Relaxed surfaces of Hf3YN4 (R-3m)

Miller indices refer to the conventional cell with roughly a = 3.2 Å, c = 31.9 Å. A slab's termination, or an adsorbate's site, needn't be the most stable one. Unless it was free, the lattice is the bulk crystal's, which may come from another functional.

A (01-18) slab (15 Hf, 20 N and 5 Y atoms), relaxed in r2SCAN:
40
Lattice="3.2482 0 0 0 13.0576 0 0 0 24.7195" pbc="T T F"
N 0 3.082 7.64
Y 1.624 4.95 7.674
Hf 1.624 1.561 7.836
N 0 6.736 7.764
N 0 9.852 7.764
N 0 13.01 7.754
Hf 1.624 8.268 7.956
Hf 1.624 11.415 7.951
N 1.624 1.532 9.934
Y 0 3.326 10.045
N 1.624 5.075 10.062
Hf 0 6.606 10.063
N 1.624 8.217 10.099
Hf 0 9.828 10.112
N 1.624 11.431 10.092
Hf 0 13.015 10.085
N 0 6.61 12.323
Hf 1.624 11.414 12.347
N 0 12.958 12.307
Y 1.624 1.681 12.36
N 0 3.461 12.413
Hf 1.624 5.005 12.372
Hf 1.624 8.21 12.36
N 0 9.809 12.396
Hf 0 3.404 14.635
N 1.624 4.988 14.628
Hf 0 6.591 14.608
N 1.624 8.202 14.621
Y 0 0.035 14.675
Hf 0 9.813 14.656
N 1.624 11.345 14.657
N 1.624 1.83 14.785
Hf 1.624 5.004 16.768
Hf 1.624 8.151 16.764
Hf 1.624 1.8 16.884
N 0 3.409 16.965
N 0 6.568 16.956
N 0 9.684 16.956
Y 1.624 11.469 17.045
N 0 0.28 17.079

A (0 1 -1 11) slab (36 Hf, 48 N and 12 Y atoms), relaxed in r2SCAN:
96
Lattice="6.4963 0 0 1.6241 14.8531 0 0 0 27.4449" pbc="T T F"
Y 6.496 11.986 7.524
N 1.54 13.484 8.068
N 4.956 13.486 8.071
Hf 3.243 14.775 8.382
Hf 4.875 0.116 8.467
N 3.221 1.593 8.502
N 6.529 1.592 8.478
Hf 1.62 3.076 8.885
Hf 4.881 3.119 8.908
N 3.244 4.67 8.934
N 6.503 4.673 8.923
Hf 1.623 6.231 9.24
Hf 4.876 6.234 9.246
N 3.246 7.744 9.263
N 6.499 7.721 9.309
Y 1.625 9.54 9.452
Y 4.872 9.539 9.458
N 6.494 11.352 9.839
N 3.246 11.312 10.014
Hf 1.651 12.807 10.183
Hf 4.839 12.801 10.173
N 6.491 14.44 10.503
N 3.248 14.453 10.467
Hf 3.26 1.193 10.813
Hf 6.485 1.205 10.793
N 1.633 2.767 10.991
N 4.865 2.778 11.016
Hf 3.259 4.326 11.241
Hf 6.487 4.32 11.236
N 1.627 5.898 11.314
N 4.87 5.911 11.324
Y 3.248 7.674 11.671
Y 6.496 7.674 11.677
N 1.62 9.393 11.946
N 4.876 9.393 11.947
Hf 6.493 10.929 12.106
Hf 3.249 10.897 12.177
N 1.621 12.492 12.473
N 4.874 12.491 12.473
Hf 3.244 14.062 12.701
Hf 6.501 14.094 12.722
N 3.242 0.782 13.046
N 6.502 0.775 13.056
Hf 1.618 2.382 13.208
Hf 4.879 2.386 13.209
N 3.245 3.923 13.428
N 6.5 3.924 13.428
Y 1.625 5.679 13.723
Y 4.872 5.672 13.722
N 3.252 7.428 14.017
N 6.493 7.428 14.016
Hf 1.618 8.965 14.236
Hf 4.879 8.97 14.237
N 3.255 10.569 14.399
N 6.49 10.577 14.389
Hf 1.619 12.111 14.722
Hf 4.876 12.142 14.744
N 3.246 13.714 14.972
N 6.499 13.712 14.972
Hf 6.499 0.422 15.339
Hf 3.248 0.454 15.268
N 1.62 1.959 15.498
N 4.877 1.959 15.498
Y 3.248 3.677 15.774
Y 6.497 3.677 15.768
N 1.626 5.441 16.121
N 4.87 5.454 16.131
Hf 3.238 7.026 16.204
Hf 6.506 7.031 16.209
N 1.632 8.574 16.429
N 4.864 8.585 16.454
Hf 3.236 10.159 16.631
Hf 6.508 10.146 16.652
N 1.629 11.764 16.942
N 4.872 11.752 16.978
Hf 3.282 13.404 17.272
Hf 6.47 13.398 17.262
N 3.25 0.04 17.431
N 0.002 -0.001 17.605
Y 1.625 1.812 17.986
Y 4.871 1.812 17.993
N 6.494 3.631 18.136
N 3.25 3.608 18.182
Hf 1.621 5.118 18.199
Hf 4.873 5.121 18.205
N 3.252 6.682 18.511
N 6.49 6.679 18.522
Hf 1.615 8.233 18.537
Hf 4.877 8.275 18.56
N 3.276 9.758 18.943
N 6.464 9.76 18.967
Hf 1.622 11.236 18.978
Hf 4.878 11.429 19.063
N 3.164 12.718 19.374
N 6.581 12.721 19.376
Y 1.624 14.218 19.921

A (01-15) slab (24 Hf, 32 N and 8 Y atoms), relaxed in r2SCAN:
64
Lattice="6.4963 0 0 1.6241 11.6709 0 0 0 25.6042" pbc="T T F"
Y 4.878 2.576 7.415
N 3.358 1.035 7.946
N 6.39 1.034 7.944
Hf 3.248 11.416 8.374
Hf 6.497 11.269 8.459
N 1.654 9.775 8.669
N 4.844 9.77 8.665
Hf 3.253 8.298 9.132
Hf 6.493 8.26 9.155
N 1.63 6.73 9.305
N 4.864 6.757 9.359
Hf 3.232 5.204 9.628
Hf 6.508 5.19 9.614
N 4.873 3.62 9.694
N 1.624 3.729 9.963
Y 3.218 1.962 10.129
Y 6.527 1.96 10.131
N 1.624 0.136 10.428
N 4.875 0.114 10.478
Hf 1.618 10.281 10.955
Hf 4.88 10.282 10.954
N 3.244 8.712 11.191
N 6.5 8.72 11.207
Hf 1.616 7.149 11.602
Hf 4.881 7.162 11.612
N 6.481 5.549 11.696
N 3.261 5.564 11.711
Hf 1.623 4.025 12.2
Hf 4.87 4.004 12.164
N 3.248 2.493 12.456
N 6.495 2.49 12.46
Y 1.627 0.75 12.796
Y 4.87 0.751 12.809
N 1.625 10.682 13.144
N 4.873 10.679 13.149
Hf 6.498 9.147 13.404
Hf 3.25 9.168 13.44
N 1.64 7.623 13.909
N 4.859 7.608 13.893
Hf 3.239 6.01 13.992
Hf 6.504 6.023 14.002
N 1.621 4.452 14.398
N 4.876 4.459 14.414
Hf 6.503 2.891 14.65
Hf 3.241 2.889 14.65
N 1.622 1.387 15.126
N 4.873 1.365 15.176
Y 1.594 11.212 15.473
Y 4.903 11.21 15.475
N 6.497 9.443 15.642
N 3.248 9.552 15.91
Hf 1.612 7.981 15.991
Hf 4.888 7.968 15.977
N 3.256 6.415 16.245
N 6.491 6.442 16.299
Hf 1.627 4.912 16.45
Hf 4.867 4.874 16.472
N 3.276 3.402 16.939
N 6.466 3.397 16.935
Hf 1.624 1.903 17.145
Hf 4.872 1.756 17.23
N 0.106 0.467 17.66
N 3.138 0.466 17.659
Y 3.243 10.596 18.19

A (0001) slab (6 Hf, 8 N and 2 Y atoms), relaxed in r2SCAN:
16
Lattice="3.2482 0 0 0 5.626 0 0 0 25.9879" pbc="T T F"
Y 0 5.419 7.792
N 1.624 0.841 9.147
N 0 3.817 9.306
Hf 0 1.898 10.256
Hf 1.624 4.642 10.46
N 0 0.047 11.703
N 1.624 2.773 11.683
Hf 1.624 0.938 12.994
Hf 0 3.751 12.994
N 0 1.828 14.285
N 1.624 4.728 14.305
Hf 1.624 2.859 15.528
Hf 0 5.604 15.732
N 0 3.684 16.681
N 1.624 1.034 16.841
Y 0 2.082 18.196
